Relaxed surfaces of TmNi4As2 (P42/mnm)

Miller indices refer to the conventional cell with roughly a = 7.2 Å, c = 3.7 Å. A slab's termination, or an adsorbate's site, needn't be the most stable one. Unless it was free, the lattice is the bulk crystal's, which may come from another functional.

A (221) slab (32 As, 64 Ni and 16 Tm atoms), relaxed in RPBE:
112
Lattice="10.5248 0 0 0.4538 17.9598 0 0 0 23.8244" pbc="T T F"
As 1.468 6.709 7.725
As 7.02 15.748 7.699
Tm 10.839 17.865 7.915
As 0.329 2.712 8.507
As 2.972 16.831 8.49
As 8.003 7.776 8.633
As 5.804 11.77 8.616
Ni 9.221 15.454 8.638
Ni 7.923 17.765 8.645
Ni 3.601 6.382 8.731
Ni 2.29 8.722 8.713
Ni 5.402 17.151 8.743
Ni 8.533 2.119 8.835
Ni 1.831 4.606 8.79
Tm 9.485 5.268 8.847
Ni 10.384 8.079 8.8
Ni 7.345 13.646 8.753
Tm 4.419 14.328 8.828
Ni 1.237 15.163 8.821
Ni 6.289 6.123 8.912
Ni 3.489 11.164 8.896
Ni 5.956 1.781 9.169
As 6.955 3.884 9.203
Ni 4.643 4.12 9.228
Ni 0.911 10.798 9.208
As 1.918 12.896 9.191
Ni 10.122 13.132 9.151
Tm 8.244 10.52 9.647
Tm 2.781 1.561 9.669
As 4.275 8.306 9.833
As 9.559 17.162 10.24
Ni 10.193 1.326 10.535
Ni 6.499 8.013 10.548
Ni 5.188 10.373 10.547
Ni 1.433 16.975 10.528
As 5.166 0.341 10.818
As 2.986 4.244 10.825
As 10.674 9.316 10.798
As 8.481 13.209 10.796
Tm 7.046 15.759 10.761
Ni 3.932 16.58 10.828
Ni 7.594 0.932 10.926
Ni 0.63 3.657 10.862
Ni 4.728 6.109 10.942
Tm 1.632 6.812 10.865
Ni 8.993 7.573 10.899
Ni 2.643 9.838 10.919
Ni 6.127 12.732 10.872
Ni 10.255 14.969 10.904
Ni 8.53 3.307 11.124
Ni 2.253 14.543 11.114
Ni 7.288 5.562 11.167
Ni 3.526 12.311 11.155
As 9.625 5.366 11.701
As 4.573 14.4 11.712
Tm 5.485 3.085 11.924
Tm 0.458 12.051 11.901
As 1.37 0.736 12.113
As 6.843 9.771 12.123
Ni 3.691 0.593 12.71
Ni 2.417 2.825 12.669
Ni 9.18 9.575 12.657
Ni 7.938 11.829 12.701
Ni 6.213 0.167 12.92
Ni 3.3 5.298 12.906
Ni 7.475 7.563 12.925
Ni 1.215 9.027 12.882
Ni 8.874 14.204 12.899
As 7.987 1.928 13.028
Ni 10.341 2.404 12.953
As 5.794 5.82 13.026
Tm 4.311 8.325 12.96
As 2.957 10.893 13
Ni 5.313 11.479 12.963
As 0.778 14.795 13.006
Ni 2.465 16.516 12.996
Tm 9.876 17.337 13.063
Ni 0.755 4.763 13.277
Ni 9.969 7.124 13.277
Ni 6.275 13.81 13.29
Ni 4.964 16.121 13.296
As 7.362 15.934 13.584
As 1.668 6.83 13.992
Tm 8.224 4.616 14.178
Tm 3.162 13.575 14.155
As 4.025 2.241 14.633
Ni 5.032 4.338 14.617
Ni 1.3 11.016 14.596
As 9.513 11.252 14.622
Ni 6.346 2.004 14.673
Ni 10.512 13.355 14.655
Ni 2.455 3.972 14.929
Ni 10.179 9.013 14.912
Tm 1.524 0.809 14.997
Ni 6.084 7.057 15.024
Tm 6.982 9.868 14.978
Ni 4.112 10.53 15.035
Ni 7.935 13.017 14.99
Ni 5.16 17.933 15.003
Ni 9.123 1.49 15.072
Ni 3.653 6.414 15.111
Ni 2.342 8.754 15.093
Ni 0.995 15.945 15.081
As 0.139 3.366 15.208
As 8.465 7.36 15.192
Ni 8.999 15.331 15.18
Ni 7.701 17.642 15.186
As 5.614 12.424 15.318
As 3.425 16.265 15.335
Tm 6.083 15.231 15.91
As 4.476 8.427 16.099
As 9.901 17.348 16.125

A (221) slab with H added as an adsorbate (32 As, 1 H, 64 Ni and 16 Tm atoms), relaxed in RPBE with the first 63 atoms held:
113
Lattice="10.5248 0 0 0.4538 17.9598 0 0 0 23.8244" pbc="T T F"
As 7.02 15.748 6.449
As 1.468 6.709 6.475
Tm 10.839 17.865 6.665
As 2.972 16.831 7.24
As 0.329 2.712 7.257
As 8.003 7.776 7.383
As 5.804 11.77 7.366
Ni 9.221 15.454 7.388
Ni 7.923 17.765 7.395
Ni 1.831 4.606 7.54
Ni 3.601 6.382 7.481
Ni 2.29 8.722 7.463
Ni 7.345 13.646 7.503
Ni 5.402 17.151 7.493
Ni 8.533 2.119 7.585
Tm 9.485 5.268 7.597
Ni 10.384 8.079 7.55
Ni 3.489 11.164 7.646
Tm 4.419 14.328 7.578
Ni 1.237 15.163 7.571
Ni 6.289 6.123 7.662
Ni 5.956 1.781 7.919
As 1.918 12.896 7.941
Ni 10.122 13.132 7.901
As 6.955 3.884 7.953
Ni 4.643 4.12 7.978
Ni 0.911 10.798 7.958
Tm 2.781 1.561 8.419
Tm 8.244 10.52 8.397
As 4.275 8.306 8.583
As 9.559 17.162 8.99
Ni 10.193 1.326 9.285
Ni 6.499 8.013 9.298
Ni 5.188 10.373 9.297
Ni 1.433 16.975 9.278
As 10.674 9.316 9.548
As 8.481 13.209 9.546
Tm 7.046 15.759 9.511
As 5.166 0.341 9.568
Ni 0.63 3.657 9.612
As 2.986 4.244 9.575
Tm 1.632 6.812 9.615
Ni 8.993 7.573 9.649
Ni 6.127 12.732 9.622
Ni 3.932 16.58 9.578
Ni 7.594 0.932 9.676
Ni 4.728 6.109 9.692
Ni 2.643 9.838 9.669
Ni 10.255 14.969 9.654
Ni 8.53 3.307 9.874
Ni 7.288 5.562 9.917
Ni 3.526 12.311 9.905
Ni 2.253 14.543 9.864
As 9.625 5.366 10.451
As 4.573 14.4 10.462
Tm 5.485 3.085 10.674
Tm 0.458 12.051 10.651
As 1.37 0.736 10.863
As 6.843 9.771 10.873
Ni 2.417 2.825 11.419
Ni 9.18 9.575 11.407
Ni 3.691 0.593 11.46
Ni 7.938 11.829 11.451
Ni 1.217 9.029 11.632
Ni 8.867 14.209 11.648
Ni 6.212 0.222 11.697
Ni 10.338 2.407 11.695
Ni 3.351 5.27 11.679
Ni 7.473 7.559 11.67
Tm 4.316 8.327 11.708
As 2.959 10.894 11.75
Ni 5.316 11.485 11.713
Ni 2.468 16.514 11.746
As 7.983 1.92 11.783
As 5.784 5.819 11.782
As 0.777 14.798 11.754
Tm 9.882 17.342 11.815
Ni 0.769 4.764 12.014
Ni 9.978 7.125 12.024
Ni 6.277 13.817 12.04
Ni 4.966 16.127 12.04
As 7.358 15.956 12.329
As 1.688 6.825 12.729
Tm 8.217 4.61 12.931
Tm 3.163 13.578 12.905
Ni 1.302 11.018 13.346
As 4 2.231 13.358
As 9.514 11.254 13.372
Ni 10.511 13.357 13.4
Ni 6.359 2.054 13.497
Ni 5.082 4.331 13.451
Tm 1.511 0.797 13.749
Ni 2.467 3.977 13.677
Ni 10.184 9.016 13.661
Tm 6.983 9.872 13.727
Ni 7.935 13.019 13.737
Ni 5.159 17.941 13.747
Ni 9.145 1.488 13.822
Ni 6.088 7.072 13.775
Ni 2.345 8.754 13.84
Ni 4.113 10.536 13.787
Ni 0.999 15.941 13.833
As 0.152 3.373 13.945
Ni 3.663 6.416 13.872
As 8.472 7.363 13.931
Ni 8.998 15.337 13.922
Ni 7.711 17.654 13.941
H 6.468 3.621 14.079
As 5.615 12.43 14.068
As 3.434 16.266 14.085
Tm 6.095 15.235 14.657
As 4.477 8.433 14.85
As 9.907 17.347 14.88

A (221) slab with H added as an adsorbate (32 As, 1 H, 64 Ni and 16 Tm atoms), relaxed in RPBE with the first 63 atoms held:
113
Lattice="10.5248 0 0 0.4538 17.9598 0 0 0 23.8244" pbc="T T F"
As 7.02 15.748 6.449
As 1.468 6.709 6.475
Tm 10.839 17.865 6.665
As 2.972 16.831 7.24
As 0.329 2.712 7.257
As 8.003 7.776 7.383
As 5.804 11.77 7.366
Ni 9.221 15.454 7.388
Ni 7.923 17.765 7.395
Ni 1.831 4.606 7.54
Ni 3.601 6.382 7.481
Ni 2.29 8.722 7.463
Ni 7.345 13.646 7.503
Ni 5.402 17.151 7.493
Ni 8.533 2.119 7.585
Tm 9.485 5.268 7.597
Ni 10.384 8.079 7.55
Ni 3.489 11.164 7.646
Tm 4.419 14.328 7.578
Ni 1.237 15.163 7.571
Ni 6.289 6.123 7.662
Ni 5.956 1.781 7.919
As 1.918 12.896 7.941
Ni 10.122 13.132 7.901
As 6.955 3.884 7.953
Ni 4.643 4.12 7.978
Ni 0.911 10.798 7.958
Tm 2.781 1.561 8.419
Tm 8.244 10.52 8.397
As 4.275 8.306 8.583
As 9.559 17.162 8.99
Ni 10.193 1.326 9.285
Ni 6.499 8.013 9.298
Ni 5.188 10.373 9.297
Ni 1.433 16.975 9.278
As 10.674 9.316 9.548
As 8.481 13.209 9.546
Tm 7.046 15.759 9.511
As 5.166 0.341 9.568
Ni 0.63 3.657 9.612
As 2.986 4.244 9.575
Tm 1.632 6.812 9.615
Ni 8.993 7.573 9.649
Ni 6.127 12.732 9.622
Ni 3.932 16.58 9.578
Ni 7.594 0.932 9.676
Ni 4.728 6.109 9.692
Ni 2.643 9.838 9.669
Ni 10.255 14.969 9.654
Ni 8.53 3.307 9.874
Ni 7.288 5.562 9.917
Ni 3.526 12.311 9.905
Ni 2.253 14.543 9.864
As 9.625 5.366 10.451
As 4.573 14.4 10.462
Tm 5.485 3.085 10.674
Tm 0.458 12.051 10.651
As 1.37 0.736 10.863
As 6.843 9.771 10.873
Ni 2.417 2.825 11.419
Ni 9.18 9.575 11.407
Ni 3.691 0.593 11.46
Ni 7.938 11.829 11.451
Ni 3.285 5.319 11.648
Ni 1.213 9.034 11.631
Ni 8.874 14.205 11.649
Ni 6.215 0.166 11.667
Ni 10.342 2.405 11.701
Ni 7.47 7.555 11.672
Tm 4.319 8.329 11.702
As 2.957 10.892 11.748
Ni 5.314 11.482 11.71
Ni 2.469 16.518 11.749
As 7.989 1.926 11.776
As 5.783 5.803 11.79
As 0.779 14.797 11.755
Tm 9.873 17.332 11.812
Ni 0.767 4.762 12.024
Ni 9.967 7.124 12.024
Ni 6.276 13.813 12.039
Ni 4.964 16.121 12.045
As 7.364 15.937 12.333
As 1.665 6.836 12.743
Tm 8.218 4.617 12.927
Tm 3.163 13.581 12.907
As 4.028 2.221 13.332
Ni 6.345 2.013 13.415
Ni 5.002 4.356 13.438
Ni 1.307 11.015 13.35
As 9.517 11.254 13.372
Ni 10.515 13.356 13.402
Ni 2.471 3.977 13.726
Ni 10.181 9.013 13.659
Tm 6.982 9.878 13.727
Ni 7.938 13.019 13.738
Ni 5.164 17.926 13.749
Tm 1.53 0.811 13.752
Ni 9.127 1.496 13.82
Ni 6.072 7.087 13.768
Ni 2.355 8.76 13.831
Ni 4.104 10.556 13.788
Ni 0.997 15.947 13.831
Ni 3.621 6.433 13.947
As 8.462 7.367 13.934
Ni 8.999 15.334 13.929
Ni 7.705 17.649 13.933
As 0.149 3.375 13.953
As 5.618 12.433 14.066
As 3.427 16.265 14.091
H 3.73 4.846 14.522
Tm 6.089 15.233 14.658
As 4.478 8.462 14.854
As 9.905 17.353 14.87

A (221) slab with N added as an adsorbate (32 As, 1 N, 64 Ni and 16 Tm atoms), relaxed in RPBE with the first 63 atoms held:
113
Lattice="10.5248 0 0 0.4538 17.9598 0 0 0 23.8244" pbc="T T F"
As 7.02 15.748 6.449
As 1.468 6.709 6.475
Tm 10.839 17.865 6.665
As 2.972 16.831 7.24
As 0.329 2.712 7.257
As 8.003 7.776 7.383
As 5.804 11.77 7.366
Ni 9.221 15.454 7.388
Ni 7.923 17.765 7.395
Ni 1.831 4.606 7.54
Ni 3.601 6.382 7.481
Ni 2.29 8.722 7.463
Ni 7.345 13.646 7.503
Ni 5.402 17.151 7.493
Ni 8.533 2.119 7.585
Tm 9.485 5.268 7.597
Ni 10.384 8.079 7.55
Ni 3.489 11.164 7.646
Tm 4.419 14.328 7.578
Ni 1.237 15.163 7.571
Ni 6.289 6.123 7.662
Ni 5.956 1.781 7.919
As 1.918 12.896 7.941
Ni 10.122 13.132 7.901
As 6.955 3.884 7.953
Ni 4.643 4.12 7.978
Ni 0.911 10.798 7.958
Tm 2.781 1.561 8.419
Tm 8.244 10.52 8.397
As 4.275 8.306 8.583
As 9.559 17.162 8.99
Ni 10.193 1.326 9.285
Ni 6.499 8.013 9.298
Ni 5.188 10.373 9.297
Ni 1.433 16.975 9.278
As 10.674 9.316 9.548
As 8.481 13.209 9.546
Tm 7.046 15.759 9.511
As 5.166 0.341 9.568
Ni 0.63 3.657 9.612
As 2.986 4.244 9.575
Tm 1.632 6.812 9.615
Ni 8.993 7.573 9.649
Ni 6.127 12.732 9.622
Ni 3.932 16.58 9.578
Ni 7.594 0.932 9.676
Ni 4.728 6.109 9.692
Ni 2.643 9.838 9.669
Ni 10.255 14.969 9.654
Ni 8.53 3.307 9.874
Ni 7.288 5.562 9.917
Ni 3.526 12.311 9.905
Ni 2.253 14.543 9.864
As 9.625 5.366 10.451
As 4.573 14.4 10.462
Tm 5.485 3.085 10.674
Tm 0.458 12.051 10.651
As 1.37 0.736 10.863
As 6.843 9.771 10.873
Ni 2.417 2.825 11.419
Ni 9.18 9.575 11.407
Ni 3.691 0.593 11.46
Ni 7.938 11.829 11.451
Ni 3.291 5.31 11.65
Ni 1.212 9.029 11.634
Ni 8.849 14.218 11.648
Ni 6.227 0.145 11.692
Ni 10.343 2.417 11.687
Ni 7.474 7.566 11.676
Tm 4.309 8.326 11.71
As 2.952 10.886 11.748
Ni 5.312 11.469 11.707
As 0.772 14.774 11.739
Ni 2.455 16.502 11.719
As 7.99 1.902 11.78
As 5.794 5.829 11.768
Tm 9.879 17.317 11.81
Ni 0.756 4.771 12.022
Ni 9.964 7.125 12.027
Ni 6.257 13.807 12.034
Ni 4.959 16.143 12.065
As 7.348 15.927 12.382
As 1.662 6.836 12.742
Tm 8.209 4.604 12.927
Tm 3.157 13.55 12.89
As 4.018 2.255 13.323
Ni 1.292 11.017 13.346
Ni 6.354 2.121 13.396
Ni 5.016 4.366 13.362
As 9.507 11.262 13.375
Ni 10.506 13.365 13.407
Tm 1.509 0.833 13.74
Ni 2.45 3.968 13.674
Ni 10.166 9.017 13.66
Tm 6.987 9.854 13.727
Ni 7.925 13.018 13.732
Ni 9.158 1.494 13.79
Ni 6.081 7.054 13.776
Ni 2.333 8.755 13.85
Ni 4.112 10.514 13.777
Ni 0.969 15.908 13.804
Ni 4.638 0.014 13.919
Ni 3.646 6.422 13.857
As 8.464 7.351 13.943
Ni 9.004 15.365 13.932
As 0.132 3.394 13.955
As 5.611 12.402 14.043
As 3.35 16.247 14.01
Ni 7.706 17.739 14.159
Tm 6.019 15.224 14.77
As 4.471 8.422 14.855
As 9.982 17.388 14.873
N 6.263 17.333 15.109

A (221) slab with N added as an adsorbate (32 As, 1 N, 64 Ni and 16 Tm atoms), relaxed in RPBE with the first 63 atoms held:
113
Lattice="10.5248 0 0 0.4538 17.9598 0 0 0 23.8244" pbc="T T F"
As 7.02 15.748 6.449
As 1.468 6.709 6.475
Tm 10.839 17.865 6.665
As 2.972 16.831 7.24
As 0.329 2.712 7.257
As 8.003 7.776 7.383
As 5.804 11.77 7.366
Ni 9.221 15.454 7.388
Ni 7.923 17.765 7.395
Ni 1.831 4.606 7.54
Ni 3.601 6.382 7.481
Ni 2.29 8.722 7.463
Ni 7.345 13.646 7.503
Ni 5.402 17.151 7.493
Ni 8.533 2.119 7.585
Tm 9.485 5.268 7.597
Ni 10.384 8.079 7.55
Ni 3.489 11.164 7.646
Tm 4.419 14.328 7.578
Ni 1.237 15.163 7.571
Ni 6.289 6.123 7.662
Ni 5.956 1.781 7.919
As 1.918 12.896 7.941
Ni 10.122 13.132 7.901
As 6.955 3.884 7.953
Ni 4.643 4.12 7.978
Ni 0.911 10.798 7.958
Tm 2.781 1.561 8.419
Tm 8.244 10.52 8.397
As 4.275 8.306 8.583
As 9.559 17.162 8.99
Ni 10.193 1.326 9.285
Ni 6.499 8.013 9.298
Ni 5.188 10.373 9.297
Ni 1.433 16.975 9.278
As 10.674 9.316 9.548
As 8.481 13.209 9.546
Tm 7.046 15.759 9.511
As 5.166 0.341 9.568
Ni 0.63 3.657 9.612
As 2.986 4.244 9.575
Tm 1.632 6.812 9.615
Ni 8.993 7.573 9.649
Ni 6.127 12.732 9.622
Ni 3.932 16.58 9.578
Ni 7.594 0.932 9.676
Ni 4.728 6.109 9.692
Ni 2.643 9.838 9.669
Ni 10.255 14.969 9.654
Ni 8.53 3.307 9.874
Ni 7.288 5.562 9.917
Ni 3.526 12.311 9.905
Ni 2.253 14.543 9.864
As 9.625 5.366 10.451
As 4.573 14.4 10.462
Tm 5.485 3.085 10.674
Tm 0.458 12.051 10.651
As 1.37 0.736 10.863
As 6.843 9.771 10.873
Ni 2.417 2.825 11.419
Ni 9.18 9.575 11.407
Ni 3.691 0.593 11.46
Ni 7.938 11.829 11.451
Ni 1.216 9.023 11.632
Ni 6.201 0.179 11.677
Ni 10.341 2.418 11.697
Ni 3.303 5.306 11.654
Ni 7.476 7.567 11.677
Tm 4.309 8.324 11.709
As 2.959 10.891 11.746
Ni 5.315 11.476 11.715
Ni 8.862 14.182 11.656
Ni 2.469 16.502 11.738
As 7.994 1.918 11.783
As 5.803 5.829 11.766
As 0.759 14.798 11.765
Tm 9.898 17.348 11.905
Ni 0.76 4.768 12.028
Ni 9.966 7.121 12.025
Ni 6.264 13.812 12.05
Ni 4.964 16.115 12.055
As 7.364 15.94 12.315
As 1.663 6.829 12.748
Tm 8.221 4.601 12.935
Tm 3.128 13.578 12.906
Ni 1.306 11.007 13.345
Ni 6.388 2.029 13.445
As 4.083 2.28 13.363
Ni 5.062 4.38 13.38
As 9.518 11.24 13.371
Ni 10.521 13.339 13.412
Ni 2.478 3.977 13.673
Ni 10.184 9.003 13.66
Tm 6.979 9.86 13.727
Ni 7.889 12.936 13.738
Ni 5.092 17.955 13.746
Tm 1.593 0.87 13.757
Ni 9.093 1.452 13.836
Ni 6.081 7.052 13.777
Ni 2.338 8.75 13.847
Ni 4.105 10.519 13.788
Ni 0.919 15.934 13.842
As 0.143 3.383 13.945
Ni 3.649 6.415 13.864
As 8.463 7.353 13.942
Ni 8.893 15.231 13.947
Ni 7.575 17.602 13.96
As 5.578 12.409 14.078
As 3.393 16.262 14.075
N 10.71 17.798 14.083
Tm 6.033 15.21 14.635
As 4.471 8.419 14.853
As 9.421 17.07 15.298
